Relaxed crystal structures

Y3CoGe7 (Amm2), relaxed in r2SCAN:
{"group": "Amm2", "cell": {"a": 4.143, "b": 4.063, "c": 25.28}, "sites": [["Y", "2a", 0, 0, 0], ["Y", "2a", 0, 0, 0.369], ["Y", "2b", 0.5, 0, 0.6858], ["Co", "2b", 0.5, 0, 0.8127], ["Ge", "2a", 0, 0, 0.1806], ["Ge", "2a", 0, 0, 0.5927], ["Ge", "2a", 0, 0, 0.7737], ["Ge", "2b", 0.5, 0, 0.0911], ["Ge", "2b", 0.5, 0, 0.2736], ["Ge", "2b", 0.5, 0, 0.4667], ["Ge", "2b", 0.5, 0, 0.9037]]}

Sc4CoGe (P4/mcc), relaxed in r2SCAN:
{"group": "P4/mcc", "cell": {"a": 6.498, "c": 5.706}, "sites": [["Sc", "8m", 0.1641, 0.3105, 0], ["Co", "2a", 0, 0, 0.25], ["Ge", "2c", 0.5, 0.5, 0.25]]}

YSc3Ge (I4/mmm), relaxed in r2SCAN:
{"group": "I4/mmm", "cell": {"a": 4.284, "c": 26.046}, "sites": [["Y", "4e", 0, 0, 0.2949], ["Sc", "2a", 0, 0, 0], ["Sc", "2b", 0, 0, 0.5], ["Sc", "8g", 0, 0.5, 0.1003], ["Ge", "4e", 0, 0, 0.1782]]}

YSc2Ge (I-4), relaxed in r2SCAN:
{"group": "I-4", "cell": {"a": 11.487, "c": 5.834}, "sites": [["Sc", "8g", 0.0842, 0.1067, 0.2455], ["Y", "8g", 0.3538, 0.0256, 0.9858], ["Sc", "8g", 0.1838, 0.2163, 0.7342], ["Ge", "8g", 0.288, 0.0367, 0.4785]]}

Sc5Co2Ge (I4/mcm), relaxed in r2SCAN:
{"group": "I4/mcm", "cell": {"a": 6.656, "c": 13.791}, "sites": [["Sc", "16l", 0.1746, 0.6746, 0.1406], ["Sc", "4c", 0, 0, 0], ["Ge", "4a", 0, 0, 0.25], ["Co", "8h", 0.3835, 0.8835, 0]]}

YSc3Ge2 (P4/nmm), relaxed in r2SCAN:
{"group": "P4/nmm", "origin": 2, "cell": {"a": 4.174, "c": 15.179}, "sites": [["Y", "2c", 0.25, 0.25, 0.9261], ["Ge", "2c", 0.25, 0.25, 0.1267], ["Sc", "4f", 0.75, 0.25, 0.2582], ["Ge", "2c", 0.25, 0.25, 0.3882], ["Sc", "2c", 0.25, 0.25, 0.5709]]}

YSc2Ge (P4/mmm), relaxed in r2SCAN:
{"group": "P4/mmm", "cell": {"a": 4.263, "c": 20.815}, "sites": [["Sc", "2f", 0, 0.5, 0], ["Ge", "2g", 0, 0, 0.095], ["Y", "2h", 0.5, 0.5, 0.1318], ["Y", "2g", 0, 0, 0.2413], ["Ge", "2h", 0.5, 0.5, 0.2774], ["Sc", "4i", 0, 0.5, 0.3737], ["Sc", "1b", 0, 0, 0.5], ["Sc", "1d", 0.5, 0.5, 0.5]]}

Y3Sc9Ge4 (P4mm), relaxed in r2SCAN:
{"group": "P4mm", "cell": {"a": 4.24, "c": 20.629}, "sites": [["Sc", "2c", 0.5, 0, 0], ["Ge", "1a", 0, 0, 0.0953], ["Y", "1b", 0.5, 0.5, 0.133], ["Y", "1a", 0, 0, 0.2432], ["Ge", "1b", 0.5, 0.5, 0.2798], ["Sc", "2c", 0.5, 0, 0.3772], ["Sc", "1a", 0, 0, 0.5039], ["Sc", "1b", 0.5, 0.5, 0.5051], ["Sc", "2c", 0.5, 0, 0.6331], ["Ge", "1b", 0.5, 0.5, 0.7281], ["Sc", "1a", 0, 0, 0.7596], ["Y", "1b", 0.5, 0.5, 0.868], ["Ge", "1a", 0, 0, 0.902]]}
